Relaxed structures from a DFT study of S on C's site in SiC (F-43m)

They can include metastable forms and reference structures, such as a clean host or a free molecule. Learned potentials proposed many of the starting structures, and made any amorphous part.

A periodic cell (C127SSi128, charge +2), relaxed in HSE06:
256
Lattice="-8.6976 8.6976 8.6976 8.6976 -8.6976 8.6976 8.6976 8.6976 -8.6976" pbc="T T T"
C 7.61 7.61 -7.611
Si 6.522 8.673 -6.523
C 7.61 5.436 -5.436
C 5.436 7.606 -5.436
Si 6.526 6.514 -4.346
Si 4.349 8.673 -4.349
C 11.959 3.262 -3.262
C 5.436 5.436 -3.261
C 9.786 5.435 -3.263
C 3.261 7.61 -3.261
C 7.614 7.605 -3.258
C 5.433 9.76 -3.236
C 3.236 11.957 -3.236
Si 4.349 2.177 -2.174
Si 2.182 4.35 -2.183
Si 6.522 4.347 -2.174
Si 10.87 4.348 -2.181
Si 4.349 6.518 -2.173
Si 8.703 6.515 -2.169
Si 2.174 8.698 -2.174
Si 6.533 8.663 -2.14
Si 4.349 10.873 -2.15
Si 2.139 13.057 -2.14
C 3.262 1.089 -1.086
C 7.609 1.089 -1.089
C 1.098 3.259 -1.098
C 5.436 3.262 -1.087
C 9.773 3.265 -1.098
C 3.262 5.436 -1.089
C 7.609 5.435 -1.086
C 1.089 7.613 -1.089
C 5.432 7.6 -1.076
C 3.261 9.785 -1.086
C 1.076 11.956 -1.076
Si -0.001 0.001 0
Si 4.348 0.009 0.008
Si 2.18 2.176 -0.001
Si 6.521 2.175 0
Si 10.837 2.165 -0.035
Si 4.351 4.349 0
Si 8.691 4.348 -0.001
Si 0.034 4.359 -0.035
Si 2.183 6.529 -0.006
Si 6.523 6.515 0.008
Si 0.005 8.707 -0.006
Si 4.349 8.697 0.006
Si 2.173 10.873 0.006
Si -0.009 13.048 0.008
C 3.262 -1.085 1.089
C 7.609 -1.088 1.088
C 1.088 1.087 1.087
C 5.436 1.091 1.09
C 9.779 1.084 1.083
C 14.136 1.062 1.062
C -1.062 3.259 1.062
C 3.262 3.262 1.087
C 7.609 3.262 1.087
C 11.934 3.265 1.062
C 1.093 5.44 1.083
C 5.435 5.433 1.09
C 9.784 5.437 1.087
C -1.084 7.617 1.083
C 3.262 7.612 1.088
C 7.609 7.61 1.088
C 1.088 9.787 1.088
C 5.436 9.785 1.088
C -1.091 11.959 1.09
C 3.261 11.96 1.088
C 1.085 14.133 1.089
Si 12.873 2.002 2.001
Si -2.002 4.522 2.002
Si 4.349 -2.174 2.177
Si 2.18 -0.001 2.175
Si 6.521 0 2.175
Si 10.837 -0.034 2.165
Si 0.024 2.175 2.175
Si 4.35 2.176 2.176
Si 8.687 2.172 2.171
Si 6.521 4.348 2.176
Si 10.847 4.349 2.175
Si 2.184 4.352 2.171
Si 4.351 6.524 2.175
Si 8.691 6.525 2.175
Si 0.034 6.558 2.165
Si -2.172 8.708 2.171
Si 2.182 8.706 2.174
Si 6.522 8.698 2.177
Si 0 10.875 2.175
Si 4.35 10.874 2.176
Si -2.176 13.045 2.176
Si 2.174 13.046 2.177
Si 0.001 15.215 2.175
C 11.959 -3.262 3.262
C 1.098 -1.098 3.258
C 5.436 -1.087 3.262
C 9.773 -1.098 3.265
C -1.062 1.062 3.259
C 3.262 1.087 3.262
C 7.609 1.087 3.262
C 11.934 1.062 3.264
S -3.262 3.262 3.262
C 1.092 3.262 3.262
C 5.436 3.262 3.262
C 9.779 3.262 3.262
C 3.262 5.437 3.262
C 7.609 5.437 3.262
C -1.062 5.462 3.264
C -3.262 7.616 3.262
C 1.098 7.622 3.265
C 5.436 7.611 3.262
C -1.087 9.786 3.262
C 3.264 9.788 3.262
C -3.262 11.96 3.262
C 1.087 11.96 3.262
Si 2.182 -2.182 4.349
Si 6.522 -2.174 4.347
Si 10.87 -2.18 4.348
Si 4.351 0 4.348
Si 8.691 -0.001 4.348
Si 6.521 2.176 4.347
Si 10.847 2.175 4.349
Si 0.024 4.349 4.349
Si 4.35 4.348 4.347
Si -2.175 6.548 4.349
Si 2.18 6.525 4.348
Si 6.521 6.524 4.348
Si 0.001 8.704 4.348
Si 4.349 8.698 4.347
Si -2.176 10.875 4.347
Si 2.174 10.873 4.347
Si -4.348 13.045 4.347
Si 0 13.045 4.348
Si 0.034 -0.034 4.359
Si 2.184 2.172 4.352
Si 8.687 4.352 4.352
Si -4.352 8.708 4.352
Si -2.002 2.002 4.522
Si -4.522 4.522 4.522
C 7.61 -5.435 5.435
C 5.436 -3.261 5.435
C 9.786 -3.262 5.435
C 3.262 -1.088 5.435
C 7.609 -1.085 5.435
C 1.093 1.084 5.44
C 5.435 1.091 5.433
C 9.784 1.087 5.436
C 3.262 3.262 5.436
C 7.609 3.262 5.436
C 1.088 5.437 5.436
C 5.436 5.433 5.433
C 9.779 5.44 5.44
C -5.44 7.617 5.44
C -1.087 7.612 5.436
C 3.262 7.609 5.435
C 7.609 7.612 5.435
C -3.262 9.786 5.436
C 1.085 9.786 5.435
C 5.436 9.785 5.435
C -5.433 11.959 5.433
C -1.091 11.961 5.433
C -1.062 3.265 5.461
C -3.259 5.462 5.461
Si 6.526 -4.345 6.513
Si 4.349 -2.173 6.517
Si 8.703 -2.168 6.515
Si 2.183 -0.005 6.529
Si 6.523 0.009 6.515
Si 4.351 2.175 6.524
Si 8.691 2.176 6.525
Si -2.175 4.349 6.548
Si 2.18 4.348 6.524
Si 6.521 4.349 6.523
Si 0 6.524 6.523
Si 4.348 6.515 6.515
Si 8.689 6.529 6.529
Si -6.529 8.707 6.529
Si -2.176 8.704 6.524
Si 2.168 8.692 6.515
Si 6.522 8.697 6.517
Si -0.009 10.872 6.515
Si 4.345 10.869 6.513
Si 0.034 2.165 6.558
Si -4.359 6.558 6.558
C 7.61 -7.61 7.61
C 5.436 -5.436 7.605
C 3.261 -3.261 7.61
C 7.614 -3.257 7.605
C 1.089 -1.089 7.613
C 5.432 -1.076 7.599
C -1.084 1.084 7.616
C 3.263 1.089 7.612
C 7.609 1.089 7.609
C -3.262 3.262 7.616
C 1.098 3.265 7.622
C 5.436 3.262 7.61
C -5.44 5.44 7.616
C -1.087 5.437 7.611
C 3.262 5.435 7.609
C 7.609 5.436 7.612
C -7.613 7.613 7.613
C -3.259 7.622 7.622
C 1.085 7.609 7.608
C 5.439 7.6 7.599
C 3.257 9.781 7.604
Si 6.522 -6.522 8.673
Si 4.349 -4.349 8.673
Si 2.174 -2.174 8.698
Si 6.533 -2.139 8.663
Si 0.005 -0.005 8.706
Si 4.349 0.007 8.696
Si -2.172 2.172 8.708
Si 2.182 2.174 8.706
Si 6.522 2.177 8.697
Si 0.001 4.348 8.704
Si 4.349 4.347 8.697
Si -4.352 4.352 8.708
Si -6.529 6.529 8.706
Si -2.176 6.525 8.704
Si 2.168 6.515 8.692
Si 6.522 6.518 8.696
Si -0.009 8.692 8.692
Si 4.339 8.663 8.663
C 5.433 -3.236 9.76
C 3.261 -1.086 9.785
C 1.088 1.089 9.786
C 5.436 1.088 9.785
C -1.087 3.262 9.786
C 3.264 3.263 9.788
C -3.262 5.437 9.786
C 1.085 5.435 9.786
C 5.436 5.436 9.785
C 3.257 7.605 9.781
Si 4.349 -2.149 10.872
Si 2.173 0.007 10.873
Si 0 2.175 10.874
Si 4.35 2.177 10.873
Si -2.176 4.348 10.874
Si 2.174 4.347 10.873
Si -0.009 6.515 10.871
Si 4.345 6.514 10.869
C 3.236 -3.236 11.957
C 1.076 -1.076 11.956
C -1.091 1.091 11.959
C 3.261 1.088 11.959
C -3.262 3.262 11.959
C 1.087 3.262 11.959
C -5.433 5.433 11.959
C -1.091 5.434 11.96
Si -0.009 0.009 13.047
Si -2.176 2.176 13.044
Si 2.174 2.177 13.046
Si -4.348 4.348 13.044
Si 0 4.349 13.044
Si 2.139 -2.139 13.056
C 1.085 1.089 14.133
Si 0.001 2.176 15.215

A periodic cell (C127SSi128, charge +2), relaxed in DD-r2SCAN (15.3% exact exchange):
256
Lattice="-8.6887 8.6887 8.6887 8.6887 -8.6887 8.6887 8.6887 8.6887 -8.6887" pbc="T T T"
C 7.602 7.602 -7.602
Si 6.515 8.664 -6.516
C 7.602 5.43 -5.43
C 5.43 7.597 -5.43
Si 6.519 6.506 -4.341
Si 4.344 8.664 -4.345
C 11.946 3.258 -3.259
C 5.43 5.43 -3.258
C 9.776 5.429 -3.259
C 3.258 7.602 -3.258
C 7.606 7.596 -3.254
C 5.428 9.75 -3.233
C 3.233 11.945 -3.233
Si 4.344 2.174 -2.172
Si 2.18 4.345 -2.18
Si 6.515 4.342 -2.172
Si 10.859 4.343 -2.178
Si 4.345 6.51 -2.171
Si 8.694 6.508 -2.166
Si 2.172 8.689 -2.172
Si 6.526 8.654 -2.137
Si 4.344 10.861 -2.147
Si 2.137 13.043 -2.137
C 3.258 1.088 -1.084
C 7.6 1.087 -1.087
C 1.096 3.255 -1.097
C 5.43 3.258 -1.086
C 9.763 3.261 -1.097
C 3.259 5.43 -1.087
C 7.601 5.429 -1.084
C 1.088 7.605 -1.089
C 5.427 7.592 -1.075
C 3.258 9.775 -1.085
C 1.075 11.944 -1.075
Si -0.001 0 0.001
Si 4.343 0.008 0.008
Si 2.178 2.173 -0.001
Si 6.514 2.173 0
Si 10.825 2.162 -0.035
Si 4.346 4.344 0
Si 8.682 4.343 -0.001
Si 0.034 4.354 -0.035
Si 2.181 6.522 -0.006
Si 6.517 6.508 0.009
Si 0.005 8.698 -0.006
Si 4.345 8.688 0.006
Si 2.17 10.862 0.006
Si -0.009 13.034 0.009
C 3.258 -1.084 1.088
C 7.6 -1.088 1.087
C 1.086 1.086 1.086
C 5.43 1.089 1.089
C 9.768 1.082 1.082
C 14.12 1.061 1.061
C -1.062 3.257 1.061
C 3.258 3.258 1.086
C 7.601 3.258 1.086
C 11.921 3.26 1.061
C 1.092 5.435 1.082
C 5.429 5.428 1.089
C 9.773 5.43 1.086
C -1.082 7.609 1.082
C 3.259 7.604 1.087
C 7.601 7.601 1.088
C 1.087 9.776 1.087
C 5.43 9.774 1.087
C -1.09 11.946 1.089
C 3.257 11.947 1.087
C 1.084 14.118 1.088
Si 12.86 2 2
Si -2.001 4.516 2
Si 4.344 -2.172 2.175
Si 2.178 -0.001 2.173
Si 6.514 0 2.173
Si 10.825 -0.035 2.162
Si 0.024 2.173 2.173
Si 4.346 2.174 2.174
Si 8.678 2.169 2.169
Si 2.182 4.348 2.169
Si 6.514 4.343 2.174
Si 10.835 4.344 2.173
Si 4.346 6.517 2.173
Si 8.682 6.518 2.173
Si 0.034 6.551 2.162
Si -2.17 8.699 2.169
Si 2.18 8.697 2.172
Si 6.515 8.688 2.175
Si 0 10.863 2.173
Si 4.345 10.862 2.174
Si -2.174 13.031 2.174
Si 2.171 13.033 2.175
Si 0.001 15.199 2.173
C 11.946 -3.259 3.258
C 1.096 -1.097 3.255
C 5.43 -1.086 3.258
C 9.763 -1.097 3.261
C -1.062 1.061 3.257
C 3.258 1.086 3.259
C 7.601 1.086 3.258
C 11.921 1.061 3.26
S -3.259 3.258 3.259
C 1.091 3.258 3.258
C 5.43 3.258 3.258
C 9.769 3.258 3.258
C 3.258 5.431 3.258
C 7.601 5.431 3.259
C -1.062 5.455 3.26
C -3.259 7.608 3.258
C 1.096 7.614 3.262
C 5.43 7.603 3.258
C -1.086 9.776 3.258
C 3.261 9.778 3.259
C -3.259 11.947 3.258
C 1.085 11.947 3.258
Si 2.18 -2.18 4.345
Si 6.515 -2.172 4.342
Si 10.859 -2.178 4.343
Si 4.346 0 4.344
Si 8.682 -0.001 4.343
Si 2.182 2.169 4.348
Si 6.514 2.174 4.343
Si 10.835 2.173 4.344
Si 0.024 4.344 4.344
Si 4.346 4.343 4.343
Si 8.678 4.348 4.348
Si -2.173 6.541 4.344
Si 2.178 6.518 4.343
Si 6.514 6.517 4.344
Si -4.348 8.699 4.348
Si 0.001 8.695 4.343
Si 4.344 8.688 4.342
Si -2.174 10.863 4.343
Si 2.171 10.861 4.342
Si -4.344 13.031 4.343
Si 0 13.031 4.344
Si 0.034 -0.035 4.355
Si -2.001 2 4.516
Si -4.517 4.516 4.516
C 7.602 -5.43 5.43
C 5.43 -3.258 5.43
C 9.776 -3.259 5.429
C 3.259 -1.088 5.43
C 7.601 -1.084 5.429
C 1.092 1.082 5.435
C 5.429 1.089 5.428
C 9.773 1.086 5.431
C 3.258 3.258 5.431
C 7.601 3.258 5.431
C 1.086 5.43 5.431
C 5.43 5.428 5.428
C 9.768 5.435 5.435
C -5.435 7.609 5.435
C -1.087 7.603 5.431
C 3.258 7.601 5.429
C 7.6 7.604 5.43
C -3.259 9.776 5.431
C 1.084 9.775 5.429
C 5.43 9.774 5.43
C -5.428 11.946 5.428
C -1.09 11.948 5.428
C -1.062 3.26 5.456
C -3.257 5.455 5.456
Si 6.519 -4.341 6.506
Si 4.345 -2.171 6.511
Si 8.694 -2.166 6.508
Si 2.181 -0.006 6.523
Si 6.517 0.008 6.508
Si 4.346 2.173 6.517
Si 8.682 2.173 6.518
Si -2.173 4.344 6.542
Si 2.178 4.343 6.518
Si 6.514 4.344 6.517
Si -0.001 6.516 6.516
Si 4.343 6.508 6.508
Si 8.679 6.522 6.523
Si -6.523 8.698 6.523
Si -2.174 8.695 6.518
Si 2.166 8.683 6.508
Si 6.515 8.688 6.511
Si -0.009 10.86 6.508
Si 4.34 10.858 6.506
Si 0.034 2.162 6.552
Si -4.355 6.551 6.552
C 7.602 -7.603 7.602
C 5.43 -5.43 7.597
C 3.258 -3.258 7.602
C 7.606 -3.254 7.596
C 1.088 -1.089 7.606
C 5.427 -1.075 7.592
C -1.082 1.082 7.609
C 3.259 1.087 7.604
C 7.601 1.088 7.601
C -3.259 3.258 7.608
C 1.096 3.261 7.614
C 5.43 3.258 7.603
C -5.435 5.435 7.609
C -1.087 5.43 7.603
C 3.258 5.429 7.601
C 7.6 5.43 7.604
C -7.606 7.605 7.605
C -3.256 7.614 7.614
C 1.083 7.6 7.6
C 5.433 7.592 7.592
C 3.253 9.77 7.596
Si 6.515 -6.516 8.664
Si 4.344 -4.345 8.664
Si 2.172 -2.172 8.689
Si 6.526 -2.137 8.654
Si 0.005 -0.006 8.698
Si 4.345 0.006 8.688
Si -2.17 2.169 8.699
Si 2.18 2.171 8.697
Si 6.515 2.174 8.689
Si -4.348 4.348 8.699
Si 0.001 4.343 8.695
Si 4.344 4.342 8.689
Si -6.523 6.522 8.698
Si -2.174 6.518 8.695
Si 2.166 6.508 8.683
Si 6.515 6.51 8.688
Si -0.01 8.683 8.683
Si 4.334 8.654 8.654
C 5.428 -3.233 9.75
C 3.258 -1.085 9.775
C 1.087 1.087 9.776
C 5.43 1.087 9.775
C -1.086 3.258 9.776
C 3.261 3.259 9.778
C -3.259 5.431 9.776
C 1.084 5.429 9.776
C 5.43 5.43 9.775
C 3.253 7.596 9.771
Si 4.344 -2.147 10.862
Si 2.17 0.006 10.862
Si 0 2.173 10.863
Si 4.345 2.174 10.862
Si -2.174 4.343 10.863
Si 2.171 4.342 10.862
Si -0.009 6.508 10.86
Si 4.34 6.506 10.858
C 3.233 -3.233 11.946
C 1.075 -1.075 11.944
C -1.09 1.089 11.946
C 3.257 1.087 11.947
C -3.259 3.258 11.947
C 1.085 3.258 11.947
C -5.428 5.428 11.946
C -1.09 5.428 11.948
Si 2.137 -2.137 13.043
Si -0.009 0.008 13.034
Si -2.174 2.174 13.031
Si 2.171 2.174 13.033
Si -4.344 4.343 13.031
Si 0 4.344 13.031
C 1.084 1.088 14.119
Si 0.001 2.173 15.199

A periodic cell (C127SSi128, charge +2), relaxed in r2SCAN:
256
Lattice="-8.7134 8.7134 8.7134 8.7134 -8.7134 8.7134 8.7134 8.7134 -8.7134" pbc="T T T"
C 7.624 7.624 -7.624
Si 6.534 8.689 -6.534
C 7.624 5.445 -5.445
C 5.445 7.619 -5.446
Si 6.538 6.525 -4.353
Si 4.357 8.689 -4.357
C 11.98 3.267 -3.268
C 5.446 5.445 -3.267
C 9.804 5.444 -3.268
C 3.267 7.624 -3.267
C 7.628 7.618 -3.263
C 5.444 9.777 -3.242
C 3.242 11.979 -3.242
Si 4.357 2.181 -2.178
Si 2.186 4.358 -2.186
Si 6.534 4.354 -2.178
Si 10.89 4.355 -2.184
Si 4.357 6.529 -2.177
Si 8.719 6.526 -2.172
Si 2.178 8.714 -2.179
Si 4.357 10.892 -2.153
Si 6.545 8.679 -2.143
Si 2.143 13.081 -2.143
C 3.268 1.091 -1.087
C 7.622 1.09 -1.091
C 1.1 3.265 -1.1
C 5.445 3.268 -1.089
C 9.791 3.27 -1.1
C 3.269 5.445 -1.091
C 7.623 5.444 -1.087
C 1.091 7.627 -1.092
C 5.442 7.613 -1.078
C 3.267 9.803 -1.088
C 1.078 11.978 -1.078
Si -0.001 0.001 0.001
Si 4.355 0.008 0.009
Si 2.184 2.18 -0.001
Si 6.532 2.179 0
Si 10.856 2.168 -0.035
Si 0.034 4.367 -0.035
Si 4.358 4.356 0
Si 8.707 4.355 -0.001
Si 2.187 6.541 -0.006
Si 6.535 6.527 0.009
Si 0.006 8.723 -0.006
Si 4.357 8.712 0.006
Si 2.177 10.893 0.006
Si -0.009 13.071 0.009
C 3.268 -1.087 1.091
C 7.622 -1.091 1.09
C 1.089 1.089 1.09
C 5.446 1.092 1.092
C 9.795 1.085 1.085
C 14.16 1.064 1.064
C -1.065 3.266 1.064
C 3.268 3.268 1.089
C 7.623 3.267 1.089
C 11.955 3.269 1.064
C 5.445 5.443 1.092
C 9.801 5.446 1.09
C 1.095 5.45 1.085
C -1.085 7.631 1.085
C 3.269 7.626 1.09
C 7.623 7.622 1.091
C 1.09 9.804 1.09
C 5.446 9.802 1.09
C -1.093 11.98 1.092
C 3.267 11.981 1.09
C 1.087 14.159 1.091
Si 12.897 2.006 2.006
Si -2.007 4.529 2.006
Si 4.357 -2.178 2.181
Si 2.184 -0.001 2.18
Si 6.532 0 2.179
Si 10.856 -0.035 2.168
Si 0.024 2.179 2.179
Si 4.358 2.18 2.18
Si 8.702 2.175 2.175
Si 2.188 4.36 2.175
Si 6.532 4.355 2.18
Si 10.866 4.356 2.179
Si 4.358 6.535 2.179
Si 8.707 6.536 2.18
Si 0.034 6.57 2.168
Si -2.176 8.724 2.175
Si 2.186 8.722 2.178
Si 6.534 8.713 2.181
Si 0 10.894 2.179
Si 4.357 10.893 2.181
Si -2.18 13.068 2.18
Si 2.177 13.07 2.181
Si 0 15.242 2.18
C 11.98 -3.268 3.267
C 1.1 -1.1 3.265
C 5.445 -1.089 3.268
C 9.791 -1.1 3.271
C -1.065 1.064 3.266
C 3.268 1.089 3.268
C 7.623 1.089 3.268
C 11.955 1.064 3.269
S -3.268 3.268 3.268
C 1.094 3.268 3.268
C 5.445 3.268 3.268
C 9.796 3.268 3.268
C 3.268 5.446 3.268
C 7.623 5.446 3.268
C -1.065 5.471 3.269
C -3.268 7.63 3.268
C 1.1 7.635 3.271
C 5.445 7.624 3.268
C -1.089 9.804 3.268
C 3.27 9.805 3.268
C -3.268 11.981 3.268
C 1.089 11.981 3.268
Si 2.186 -2.187 4.358
Si 6.534 -2.178 4.355
Si 10.89 -2.184 4.356
Si 0.034 -0.035 4.368
Si 4.358 0 4.357
Si 8.707 -0.001 4.356
Si 2.188 2.175 4.36
Si 6.532 2.18 4.356
Si 10.866 2.179 4.356
Si 0.024 4.356 4.356
Si 4.358 4.355 4.356
Si 8.702 4.36 4.36
Si 2.184 6.536 4.356
Si 6.532 6.535 4.357
Si -2.18 6.56 4.356
Si -4.361 8.724 4.36
Si 0 8.719 4.356
Si 4.357 8.713 4.355
Si -2.18 10.894 4.356
Si 2.177 10.892 4.355
Si -4.356 13.068 4.356
Si 0 13.068 4.357
Si -2.007 2.006 4.529
Si -4.529 4.529 4.529
C 7.624 -5.446 5.445
C 5.446 -3.267 5.445
C 9.804 -3.268 5.444
C 3.269 -1.091 5.446
C 7.623 -1.087 5.444
C 5.445 1.092 5.443
C 9.801 1.089 5.446
C 3.268 3.267 5.446
C 7.623 3.268 5.446
C 1.089 5.446 5.446
C 5.446 5.443 5.443
C -1.09 7.625 5.446
C 3.268 7.623 5.444
C 7.622 7.626 5.446
C -3.268 9.804 5.446
C 1.087 9.803 5.444
C 5.445 9.802 5.445
C -5.444 11.98 5.443
C -1.093 11.982 5.443
C 1.095 1.085 5.451
C -1.065 3.269 5.471
C -3.266 5.471 5.471
C 9.795 5.45 5.451
C -5.451 7.631 5.451
Si 6.538 -4.353 6.525
Si 4.357 -2.177 6.529
Si 8.719 -2.172 6.526
Si 2.187 -0.006 6.541
Si 6.535 0.008 6.527
Si 4.358 2.179 6.536
Si 8.707 2.18 6.536
Si 2.184 4.355 6.536
Si 6.532 4.356 6.536
Si -0.001 6.535 6.535
Si 4.355 6.527 6.527
Si 8.704 6.541 6.541
Si -6.542 8.723 6.541
Si -2.18 8.719 6.536
Si 2.172 8.707 6.526
Si 6.533 8.712 6.529
Si -0.009 10.891 6.527
Si 4.353 10.888 6.525
Si 0.034 2.168 6.57
Si -2.18 4.356 6.56
Si -4.368 6.57 6.57
C 7.624 -7.624 7.624
C 5.445 -5.446 7.619
C 3.267 -3.268 7.624
C 7.628 -3.263 7.618
C 1.091 -1.092 7.627
C 5.442 -1.078 7.614
C -1.085 1.085 7.631
C 3.269 1.09 7.626
C 7.623 1.091 7.623
C -3.268 3.268 7.63
C 1.1 3.27 7.635
C 5.445 3.268 7.624
C -1.09 5.446 7.625
C 3.268 5.444 7.623
C 7.622 5.445 7.626
C -5.451 5.45 7.631
C -7.628 7.627 7.627
C -3.265 7.635 7.635
C 1.086 7.621 7.622
C 5.448 7.613 7.614
C 3.263 9.798 7.618
Si 6.534 -6.534 8.689
Si 4.357 -4.357 8.689
Si 2.178 -2.179 8.714
Si 6.545 -2.144 8.679
Si 0.006 -0.006 8.723
Si 4.357 0.006 8.713
Si -2.176 2.175 8.724
Si 2.186 2.177 8.722
Si 6.534 2.181 8.713
Si -4.361 4.36 8.724
Si 0 4.355 8.72
Si 4.357 4.354 8.713
Si -6.542 6.541 8.723
Si -2.18 6.536 8.72
Si 2.172 6.526 8.708
Si 6.533 6.529 8.713
Si -0.01 8.707 8.708
Si 4.346 8.679 8.679
C 5.444 -3.242 9.778
C 3.267 -1.089 9.803
C 1.09 1.09 9.805
C 5.446 1.09 9.803
C -1.089 3.267 9.804
C 3.27 3.268 9.806
C -3.268 5.446 9.804
C 1.087 5.444 9.803
C 5.445 5.445 9.803
C 3.263 7.618 9.798
Si 4.357 -2.153 10.893
Si 2.177 0.006 10.893
Si 0 2.179 10.894
Si 4.357 2.18 10.893
Si -2.18 4.355 10.894
Si 2.177 4.354 10.892
Si -0.009 6.527 10.891
Si 4.353 6.525 10.889
C 3.242 -3.242 11.98
C 1.078 -1.078 11.978
C -1.093 1.092 11.981
C 3.267 1.09 11.981
C -3.268 3.268 11.981
C 1.089 3.268 11.981
C -5.444 5.443 11.981
C -1.093 5.443 11.982
Si 2.143 -2.144 13.081
Si -0.009 0.008 13.071
Si -2.18 2.18 13.068
Si 2.177 2.181 13.07
Si -4.356 4.355 13.068
Si 0 4.356 13.068
C 1.087 1.091 14.159
Si 0 2.18 15.243
